Relaxed structures from a DFT study of CH3C(C)(CH3)NH2 adsorbed on Mo(110)

They can include metastable forms and reference structures, such as a clean host or a free molecule. Learned potentials proposed many of the starting structures, and made any amorphous part.

A slab (C4H8Mo64N), relaxed in rev-vdW-DF2 with the first 32 atoms held:
77
Lattice="10.9074 0 0 -3.6358 10.2836 0 0 0 25" pbc="T T F"
Mo 0 0 6
Mo 2.727 0 6
Mo 5.454 0 6
Mo 8.181 0 6
Mo -0.909 2.571 6
Mo 1.818 2.571 6
Mo 4.545 2.571 6
Mo 7.272 2.571 6
Mo -1.818 5.142 6
Mo 0.909 5.142 6
Mo 3.636 5.142 6
Mo 6.363 5.142 6
Mo -2.727 7.713 6
Mo 0 7.713 6
Mo 2.727 7.713 6
Mo 5.454 7.713 6
Mo 0.909 1.285 8.226
Mo 3.636 1.285 8.226
Mo 6.363 1.285 8.226
Mo 9.089 1.285 8.226
Mo 0 3.856 8.226
Mo 2.727 3.856 8.226
Mo 5.454 3.856 8.226
Mo 8.181 3.856 8.226
Mo -0.909 6.427 8.226
Mo 1.818 6.427 8.226
Mo 4.545 6.427 8.226
Mo 7.272 6.427 8.226
Mo -1.818 8.998 8.226
Mo 0.909 8.998 8.226
Mo 3.636 8.998 8.226
Mo 6.363 8.998 8.226
Mo 4.572 2.605 10.42
Mo 8.157 7.676 10.42
Mo 2.717 0.007 10.453
Mo 5.445 0.009 10.476
Mo 8.178 0.001 10.461
Mo -0.883 2.553 10.48
Mo 1.835 2.567 10.47
Mo 7.287 2.57 10.46
Mo -1.812 5.128 10.46
Mo 0.908 5.144 10.461
Mo 6.365 5.14 10.46
Mo 3.629 5.153 10.463
Mo -0.012 7.718 10.476
Mo 2.708 7.726 10.476
Mo 5.441 7.715 10.463
Mo -3.627 10.269 10.47
Mo 6.394 1.279 12.604
Mo 9.098 1.273 12.592
Mo 3.7 1.374 12.607
Mo 0.015 3.853 12.591
Mo 2.723 3.875 12.596
Mo 5.453 3.856 12.586
Mo 8.184 3.854 12.607
Mo -0.892 6.4 12.604
Mo 4.541 6.43 12.604
Mo 7.272 6.428 12.586
Mo 1.796 6.455 12.604
Mo -1.88 8.908 12.607
Mo 3.603 9.01 12.604
Mo 6.343 8.996 12.596
Mo 0.835 9.05 12.685
Mo 0.972 1.241 12.765
C -0.897 10.276 13.845
N 1.067 1.171 15.06
C 2.296 0.304 15.287
H 0.226 0.747 15.462
H 3.593 2.039 15.545
H 1.18 2.103 15.47
H -2.54 8.785 15.541
C 3.342 1.101 16.069
C -1.741 9.334 16.067
H 4.267 0.513 16.154
H -0.877 8.659 16.152
H 2.98 1.338 17.083
H -2.087 9.595 17.081

A slab (C4H8Mo64N), relaxed in rev-vdW-DF2 with the first 32 atoms held:
77
Lattice="10.9074 0 0 -3.6358 10.2836 0 0 0 25" pbc="T T F"
Mo 0 0 6
Mo 2.727 0 6
Mo 5.454 0 6
Mo 8.181 0 6
Mo -0.909 2.571 6
Mo 1.818 2.571 6
Mo 4.545 2.571 6
Mo 7.272 2.571 6
Mo -1.818 5.142 6
Mo 0.909 5.142 6
Mo 3.636 5.142 6
Mo 6.363 5.142 6
Mo -2.727 7.713 6
Mo 0 7.713 6
Mo 2.727 7.713 6
Mo 5.454 7.713 6
Mo 0.909 1.285 8.226
Mo 3.636 1.285 8.226
Mo 6.363 1.285 8.226
Mo 9.089 1.285 8.226
Mo 0 3.856 8.226
Mo 2.727 3.856 8.226
Mo 5.454 3.856 8.226
Mo 8.181 3.856 8.226
Mo -0.909 6.427 8.226
Mo 1.818 6.427 8.226
Mo 4.545 6.427 8.226
Mo 7.272 6.427 8.226
Mo -1.818 8.998 8.226
Mo 0.909 8.998 8.226
Mo 3.636 8.998 8.226
Mo 6.363 8.998 8.226
Mo 4.515 2.529 10.411
Mo 6.358 5.135 10.43
Mo -2.712 7.734 10.448
Mo -0.005 0.014 10.462
Mo 8.182 -0.001 10.457
Mo 1.805 2.576 10.461
Mo 7.257 2.573 10.474
Mo 9.982 2.588 10.47
Mo 0.908 5.144 10.457
Mo 3.643 5.129 10.474
Mo 9.063 5.161 10.487
Mo 0.015 7.713 10.462
Mo 2.748 7.703 10.469
Mo 5.481 7.695 10.487
Mo -0.915 10.276 10.46
Mo 1.827 10.274 10.461
Mo 0.901 1.305 12.604
Mo 3.643 1.295 12.588
Mo 6.375 1.265 12.599
Mo 9.078 1.312 12.602
Mo 5.392 3.77 12.626
Mo -0.019 3.872 12.603
Mo 2.703 3.862 12.599
Mo 8.113 3.92 12.638
Mo -0.842 6.444 12.593
Mo 1.846 6.425 12.602
Mo 4.627 6.386 12.636
Mo -1.788 9.041 12.59
Mo 0.93 8.998 12.604
Mo 3.656 8.987 12.602
Mo 6.356 9.067 12.592
Mo 7.373 6.57 12.759
C 6.322 5.09 13.856
N 7.485 6.726 15.046
C 6.608 5.507 15.289
H 8.429 6.616 15.43
H 7.085 7.587 15.434
H 8.328 4.19 15.539
H 4.809 6.72 15.504
C 5.349 5.923 16.047
C 7.394 4.454 16.068
H 4.67 5.063 16.137
H 6.795 3.538 16.163
H 7.651 4.819 17.077
H 5.597 6.29 17.056
